Relaxed surfaces of MoB2O6 (P2/c)

Miller indices refer to the conventional cell with roughly a = 13.9 Å, b = 4.3 Å, c = 7.7 Å, beta = 103.3°. A slab's termination, or an adsorbate's site, needn't be the most stable one. Unless it was free, the lattice is the bulk crystal's, which may come from another functional.

A (10-1) slab (16 B, 8 Mo and 48 O atoms), relaxed in r2SCAN:
72
Lattice="4.3267 0 0 0 14.2456 0 0 0 30.5452" pbc="T T F"
O 0.103 12.051 7.207
Mo 0.383 11.792 8.838
O 4.287 9.96 8.98
O 2.083 11.837 9.01
O 1.802 8.594 9.42
B 0.445 8.75 9.362
O 4.312 13.702 9.376
B 2.608 7.522 9.627
O 3.961 7.677 9.621
O 2.074 6.272 9.84
O 3.959 4.847 9.915
B 0.449 3.775 10.046
B 2.61 5.031 9.968
O 4.28 2.489 10.053
O 1.8 3.934 10.143
Mo 0.433 0.749 10.532
O 2.127 0.768 10.512
O 4.301 11.638 11.042
O 4.325 0.409 12.187
O 0.057 9.174 12.212
O 2.566 7.765 12.623
B 3.924 7.943 12.593
Mo 3.966 10.988 12.618
O 2.275 10.967 12.716
B 1.751 6.696 12.856
O 0.405 6.889 12.905
O 2.273 5.443 13.046
O 0.405 3.983 13.178
B 1.754 4.196 13.254
O 2.565 3.14 13.546
O 0.053 12.535 13.641
B 3.921 2.996 13.671
O 2.29 0.018 14.185
Mo 3.981 0.014 14.28
O 0.059 1.881 14.299
O 4.325 10.145 14.582
O 0.001 13.969 15.963
O 4.268 7.987 16.246
Mo 0.346 9.854 16.265
O 2.037 9.85 16.36
B 0.406 6.872 16.874
O 4.274 11.579 16.904
O 1.762 6.728 16.999
B 2.573 5.672 17.291
O 3.921 5.885 17.367
O 2.054 4.425 17.5
O 3.922 2.979 17.64
B 2.576 3.172 17.689
O 2.052 13.147 17.829
O 1.76 2.103 17.922
Mo 0.361 13.125 17.927
B 0.402 1.925 17.952
O 4.269 0.694 18.333
O 0.001 9.459 18.358
O 0.026 12.475 19.503
O 2.2 9.1 20.033
Mo 3.893 9.119 20.014
O 2.526 5.933 20.402
B 3.878 6.093 20.499
O 0.047 7.379 20.493
B 1.717 4.837 20.577
O 0.367 5.021 20.63
O 2.253 3.596 20.705
O 0.366 2.191 20.924
B 1.718 2.346 20.918
O 2.525 1.274 21.125
B 3.882 1.118 21.183
O 0.015 10.411 21.169
O 2.244 12.277 21.536
O 0.04 14.153 21.565
Mo 3.944 12.321 21.707
O 4.223 12.063 23.338

A (11-1) slab (24 B, 12 Mo and 72 O atoms), relaxed in r2SCAN with the first 38 atoms held:
108
Lattice="8.8015 0 0 3.5427 13.7981 0 0 0 25.189" pbc="T T F"
O 6.574 2.337 10.397
O 8.388 4.254 11.018
O 9.727 6.247 11.096
O 10.318 12.553 11.064
B 5.327 6.42 11.21
O 3.662 2.463 11.413
O 10.96 8.798 11.426
Mo 7.901 2.491 11.525
B 6.44 8.656 11.518
O 8.394 0.67 11.574
B 8.799 5.405 11.63
O 4.413 5.564 11.751
O 5.621 7.605 11.825
O 3.164 10.878 12.089
O 7.62 12.737 12.166
O 1.098 2.613 12.281
B 11.092 9.846 12.288
O 6.561 9.715 12.369
Mo 12.006 12.755 12.364
Mo 2.758 2.682 12.825
O 8.204 5.721 12.82
B 3.673 5.591 12.901
O 4.865 12.823 12.908
O 7.145 2.699 13.023
O 2.799 4.559 13.1
O 9.144 7.831 13.364
O 10.352 9.872 13.438
O 2.828 0.969 13.615
B 5.966 10.032 13.559
B 8.324 6.78 13.671
Mo 6.864 12.945 13.664
O 3.804 6.638 13.763
O 11.102 12.973 13.776
B 9.437 9.016 13.979
O 4.447 2.883 14.125
O 5.038 9.189 14.093
O 6.377 11.183 14.171
O 8.191 13.099 14.792
O 9.021 1.523 6.551
O 1.291 3.842 7.312
O 7.089 7.251 7.443
O 5.737 1.835 7.734
O 9.004 5.924 7.687
Mo 1.175 2.039 7.834
B 7.655 6.061 7.792
O 5.236 13.79 7.898
B 6.604 8.391 7.979
B 9.901 4.957 8.071
O 4.723 10.787 8.059
O 6.889 4.999 8.214
O 5.246 8.489 8.191
O 7.463 9.447 8.29
O 3.144 2.104 8.439
O 9.767 12.418 8.431
B 4.472 9.527 8.597
Mo 5.277 12.352 8.898
Mo 4.825 2.133 9.089
B 5.934 5.01 9.192
O 1.829 5.121 9.2
O 9.044 2.078 9.258
O 5.009 4.013 9.281
O 6.925 12.162 9.432
O 3.506 9.432 9.549
B 7.81 9.592 9.608
O 2.549 7.279 9.674
O 4.854 0.431 9.902
Mo 9.002 12.42 9.913
B 1.75 6.219 10.013
O 5.972 6.078 10.059
O 8.669 10.519 10.096
B 2.745 8.511 10.229
O 4.288 12.553 10.266
O 7.206 8.63 10.403
O 7.558 6.806 14.785
O 1.676 2.883 14.923
B 3.218 6.925 14.96
O 6.095 4.917 15.093
O 8.793 9.359 15.13
B 4.213 9.218 15.176
O 6.368 1.207 15.287
Mo 5.763 3.017 15.276
O 3.414 8.157 15.515
B 6.955 5.845 15.581
O 2.458 6.005 15.64
O 7.839 3.275 15.757
O 9.756 11.423 15.908
O 5.72 13.359 15.93
O 4.135 10.316 15.989
B 8.831 10.426 15.997
Mo 9.939 13.303 16.1
Mo 9.488 3.085 16.291
B 10.293 5.91 16.592
O 4.998 3.018 16.758
O 11.621 13.333 16.75
O 7.302 5.989 16.899
O 9.518 6.948 16.998
O 7.876 10.438 16.975
O 1.24 4.649 17.13
B 4.864 10.479 17.118
B 8.161 7.046 17.21
O 0.727 1.646 17.291
B 7.109 9.375 17.397
Mo 4.788 13.397 17.355
O 5.761 9.512 17.501
O 9.028 13.602 17.455
O 7.676 8.186 17.746
O 4.672 11.594 17.877
O 2.201 0.116 18.638

A (100) slab (8 B, 4 Mo and 24 O atoms), relaxed in r2SCAN:
36
Lattice="4.3267 0 0 0 7.6646 0 0 0 28.2324" pbc="T T F"
O 2.091 3.219 8.24
O 0.569 1.412 8.298
B 1.822 1.923 8.551
B 2.576 4.382 8.749
O 3.925 4.607 8.713
O 2.723 1.101 9.136
B 4.022 1.473 9.326
O 1.766 5.327 9.302
B 0.415 5.371 9.489
O 0.113 1.981 10.532
O 4.279 6.196 10.487
O 0.001 4.192 12.106
O 2.303 2.393 12.304
Mo 3.995 2.48 12.302
Mo 0.347 6.315 12.331
O 2.037 6.217 12.352
O 0.007 0.352 12.505
O 0.083 2.353 14.124
O 4.244 5.783 14.109
O 4.32 0.119 15.728
Mo 3.98 1.822 15.901
O 2.29 1.919 15.88
Mo 0.332 5.656 15.93
O 2.023 5.743 15.928
O 4.326 3.945 16.127
O 0.047 1.94 17.746
O 4.213 6.156 17.701
B 3.912 2.765 18.743
O 2.56 2.81 18.931
B 0.304 6.663 18.906
O 1.604 7.036 19.096
O 0.401 3.529 19.52
B 1.751 3.754 19.483
B 2.505 6.213 19.681
O 3.758 6.725 19.935
O 2.236 4.917 19.992
